Y2AuP2O (C2/m)

The starting structure is a guess, made by putting other elements into another crystal's structure, and relaxing or resizing it with learned potentials.

Method
Our DFT code relaxed the cell in r2SCAN, with our DFT code's soft PAW datasets, plane waves to 500 eV, Gaussian smearing of 0.1 eV. A copy was also relaxed with PBEsol (our DFT code).

Computing times, on virtual CPUs of a shared AMD EPYC server
Method | k-points | One run
r2SCAN (our DFT code) | 8×8×8 | 2.6 min on 4 CPUs
r2SCAN (VASP) | 8×8×8 | not given
PBEsol (our DFT code) | 8×8×8 | 1.8 min on 2 CPUs
r2SCAN (our DFT code, second run) | 8×8×8 | 1.7 min on 2 CPUs
HSE06 (our DFT code) | 8×8×8 | 1.9 min on 16 CPUs
One run is the wall time to compute the 12-atom cell from scratch, at fixed geometry with those k-points, plus any analysis of its bands, orbitals and charges, which differs between methods.

The formation energy's elemental references include orthorhombic P. The density of states is a broadened average over interpolated bands, and can be 20% or more from the value at the Fermi level itself.

Structure
Monoclinic, C2/m (No. 12), with a = 14.864 Å, b = 4.116 Å, c = 9.521 Å, β = 129.6°
O 4i (0.2808, 0, 0.631)
P 4i (0.1467, 0, 0.030), 4i (0.4421, 0, 0.535)
Y 4i (0.1368, 0, 0.322), 4i (0.1840, 0, 0.741)
Au 4i (0.4218, 0, 0.135)

Properties
Property | r2SCAN | PBEsol
Formation energy (eV/atom) | −1.888 | −1.756
Volume per atom (Å³) | 18.69 | 17.98
Density of states within 0.4 eV of E_F (states/eV per atom) | 0.08 | 0.11
Highest phonon at Γ (cm⁻¹) | n/a | 458

It has no band gap in r2SCAN. It has none in HSE06 either. The machine-learned potential MACE-MPA-0 has no result, as it relaxes the parent to another structure.

Stability
At 0 K, PBEsol finds it unstable against strain.